Relaxed structures from a DFT study of the (11-22)[1-100] symmetric tilt grain boundary in hcp Os

They can include metastable forms and reference structures, such as a clean host or a free molecule. Learned potentials proposed many of the starting structures, and made any amorphous part.

One form of the boundary (Os44), relaxed in r2SCAN:
{"group": "Pnma", "cell": {"a": 5.113, "b": 25.706, "c": 4.742}, "sites": [["Os", "4c", 0.0387, 0.25, 0.6615], ["Os", "8d", 0.0338, 0.568, 0.1665], ["Os", "8d", 0.1071, 0.7005, 0.8371], ["Os", "8d", 0.1083, 0.1117, 0.3334], ["Os", "8d", 0.1799, 0.522, 0.6664], ["Os", "8d", 0.2468, 0.6588, 0.338]]}

The cleaved cell (Os44), relaxed in r2SCAN:
44
Lattice="4.7424 0 0 0 5.1125 0 0 0 38.7059" pbc="T T F"
Os 0.811 2.03 7.301
Os 1.562 4.587 7.301
Os 3.186 1.324 8.272
Os 3.929 3.88 8.272
Os 0.767 0.545 9.47
Os 1.606 3.102 9.47
Os 3.944 2.401 10.596
Os 3.171 4.957 10.596
Os 1.582 1.639 11.782
Os 0.791 4.195 11.782
Os 3.954 0.93 12.915
Os 3.161 3.487 12.915
Os 1.58 0.175 14.093
Os 0.793 2.731 14.093
Os 3.16 2.008 15.221
Os 3.955 4.565 15.221
Os 0.771 1.268 16.43
Os 1.602 3.825 16.43
Os 3.145 0.555 17.502
Os 3.97 3.111 17.502
Os 1.605 2.364 18.777
Os 0.768 4.92 18.777
Os 3.143 0.549 20.046
Os 3.972 3.105 20.046
Os 0.769 1.264 21.122
Os 1.604 3.821 21.122
Os 3.161 2 22.328
Os 3.954 4.556 22.328
Os 1.583 0.17 23.456
Os 0.79 2.726 23.456
Os 3.956 0.91 24.629
Os 3.159 3.466 24.629
Os 1.578 1.644 25.778
Os 0.795 4.201 25.778
Os 3.957 2.363 26.93
Os 3.159 4.919 26.93
Os 0.801 0.563 28.107
Os 1.571 3.119 28.107
Os 3.136 1.265 29.236
Os 3.979 3.822 29.236
Os 0.815 2.038 30.435
Os 1.558 4.594 30.435
Os 3.933 0.196 31.405
Os 3.182 2.752 31.405

The cleaved cell (Os44), relaxed in r2SCAN:
44
Lattice="4.7424 0 0 0 5.1125 0 0 0 38.7059" pbc="T T F"
Os 3.17 1.231 7.29
Os 3.945 3.788 7.29
Os 0.84 1.928 8.074
Os 1.533 4.485 8.074
Os 3.999 0.21 9.469
Os 3.116 2.767 9.469
Os 0.781 2.028 10.628
Os 1.592 4.584 10.628
Os 3.145 1.287 11.79
Os 3.97 3.843 11.79
Os 0.791 0.567 12.941
Os 1.582 3.124 12.941
Os 3.954 2.389 14.096
Os 3.161 4.946 14.096
Os 1.58 1.649 15.26
Os 0.792 4.205 15.26
Os 3.954 0.929 16.399
Os 3.161 3.485 16.399
Os 1.581 0.181 17.578
Os 0.792 2.737 17.578
Os 3.161 2.01 18.703
Os 3.954 4.566 18.703
Os 0.769 1.27 19.913
Os 1.604 3.826 19.913
Os 3.144 0.554 20.986
Os 3.971 3.111 20.986
Os 1.605 2.367 22.257
Os 0.768 4.923 22.257
Os 3.143 0.56 23.53
Os 3.972 3.117 23.53
Os 0.77 1.273 24.602
Os 1.603 3.829 24.602
Os 3.162 2.024 25.819
Os 3.953 4.58 25.819
Os 1.583 0.176 26.93
Os 0.789 2.732 26.93
Os 3.948 0.948 28.13
Os 3.167 3.504 28.13
Os 1.603 1.632 29.242
Os 0.769 4.188 29.242
Os 3.926 2.417 30.452
Os 3.189 4.973 30.452
Os 0.809 0.571 31.416
Os 1.564 3.128 31.416
